Relaxed structures: BaYCu2Pb2

In BaYCu2Pb2, every Pb atom was replaced by Ga or Sn. Each began in the structure of BaYCu2Pb2, and the atoms and the lattice relaxed within its symmetry.

BaYCu2Pb2 (P-3m1), relaxed in r2SCAN (VASP):
{"group": "P-3m1", "cell": {"a": 4.694, "c": 8.299}, "sites": [["Ba", "1a", 0, 0, 0], ["Cu", "2d", "1/3", "2/3", 0.3384], ["Pb", "2d", "1/3", "2/3", 0.7109], ["Y", "1b", 0, 0, 0.5]]}

BaYCu2Pb2 (P-3m1), relaxed in PBEsol (GPAW):
{"group": "P-3m1", "cell": {"a": 4.657, "c": 8.146}, "sites": [["Ba", "1a", 0, 0, 0], ["Cu", "2d", "1/3", "2/3", 0.3364], ["Pb", "2d", "1/3", "2/3", 0.7098], ["Y", "1b", 0, 0, 0.5]]}

BaYCu2Pb2 (P-3m1), relaxed in AM05 (VASP):
{"group": "P-3m1", "cell": {"a": 4.669, "c": 8.16}, "sites": [["Ba", "1a", 0, 0, 0], ["Cu", "2d", "1/3", "2/3", 0.3368], ["Pb", "2d", "1/3", "2/3", 0.7098], ["Y", "1b", 0, 0, 0.5]]}

BaYCu2Pb2 (P-3m1), relaxed in vdW-DF-cx (SIESTA):
{"group": "P-3m1", "cell": {"a": 4.69, "c": 8.088}, "sites": [["Ba", "1a", 0, 0, 0], ["Cu", "2d", "1/3", "2/3", 0.3366], ["Pb", "2d", "1/3", "2/3", 0.7142], ["Y", "1b", 0, 0, 0.5]]}

BaYCu2Ga2 (P-3m1), relaxed in PBEsol (GPAW):
{"group": "P-3m1", "cell": {"a": 4.463, "c": 7.713}, "sites": [["Ba", "1a", 0, 0, 0], ["Cu", "2d", "1/3", "2/3", 0.3223], ["Ga", "2d", "1/3", "2/3", 0.6861], ["Y", "1b", 0, 0, 0.5]]}

BaYCu2Ga2 (P-3m1), relaxed in AM05 (VASP):
{"group": "P-3m1", "cell": {"a": 4.464, "c": 7.701}, "sites": [["Ba", "1a", 0, 0, 0], ["Cu", "2d", "1/3", "2/3", 0.3228], ["Ga", "2d", "1/3", "2/3", 0.6853], ["Y", "1b", 0, 0, 0.5]]}

BaYCu2Ga2 (P-3m1), relaxed in vdW-DF-cx (SIESTA):
{"group": "P-3m1", "cell": {"a": 4.473, "c": 7.692}, "sites": [["Ba", "1a", 0, 0, 0], ["Cu", "2d", "1/3", "2/3", 0.3188], ["Ga", "2d", "1/3", "2/3", 0.6892], ["Y", "1b", 0, 0, 0.5]]}

BaYCu2Sn2 (P-3m1), relaxed in PBEsol (GPAW):
{"group": "P-3m1", "cell": {"a": 4.583, "c": 8.108}, "sites": [["Ba", "1a", 0, 0, 0], ["Cu", "2d", "1/3", "2/3", 0.3316], ["Sn", "2d", "1/3", "2/3", 0.7043], ["Y", "1b", 0, 0, 0.5]]}

BaYCu2Sn2 (P-3m1), relaxed in AM05 (VASP):
{"group": "P-3m1", "cell": {"a": 4.594, "c": 8.114}, "sites": [["Ba", "1a", 0, 0, 0], ["Cu", "2d", "1/3", "2/3", 0.3325], ["Sn", "2d", "1/3", "2/3", 0.7036], ["Y", "1b", 0, 0, 0.5]]}

BaYCu2Sn2 (P-3m1), relaxed in vdW-DF-cx (SIESTA):
{"group": "P-3m1", "cell": {"a": 4.614, "c": 8.059}, "sites": [["Ba", "1a", 0, 0, 0], ["Cu", "2d", "1/3", "2/3", 0.3306], ["Sn", "2d", "1/3", "2/3", 0.7074], ["Y", "1b", 0, 0, 0.5]]}

BaYCu2Sn2 (P-3m1), held on the lattice of BaYCu2Pb2, relaxed in r2SCAN (VASP):
{"group": "P-3m1", "cell": {"a": 4.693, "c": 8.298}, "sites": [["Ba", "1a", 0, 0, 0], ["Cu", "2d", "1/3", "2/3", 0.3351], ["Sn", "2d", "1/3", "2/3", 0.7027], ["Y", "1b", 0, 0, 0.5]]}

BaYCu2Sn2 (P-3m1), held on the lattice of BaYCu2Pb2, relaxed in PBEsol (GPAW):
{"group": "P-3m1", "cell": {"a": 4.657, "c": 8.146}, "sites": [["Ba", "1a", 0, 0, 0], ["Cu", "2d", "1/3", "2/3", 0.335], ["Sn", "2d", "1/3", "2/3", 0.7016], ["Y", "1b", 0, 0, 0.5]]}

BaYCu2Sn2 (P-3m1), held on the lattice of BaYCu2Pb2, relaxed in AM05 (VASP):
{"group": "P-3m1", "cell": {"a": 4.669, "c": 8.161}, "sites": [["Ba", "1a", 0, 0, 0], ["Cu", "2d", "1/3", "2/3", 0.3357], ["Sn", "2d", "1/3", "2/3", 0.7008], ["Y", "1b", 0, 0, 0.5]]}

BaYCu2Sn2 (P-3m1), held on the lattice of BaYCu2Pb2, relaxed in vdW-DF-cx (SIESTA):
{"group": "P-3m1", "cell": {"a": 4.69, "c": 8.088}, "sites": [["Ba", "1a", 0, 0, 0], ["Cu", "2d", "1/3", "2/3", 0.3327], ["Sn", "2d", "1/3", "2/3", 0.705], ["Y", "1b", 0, 0, 0.5]]}
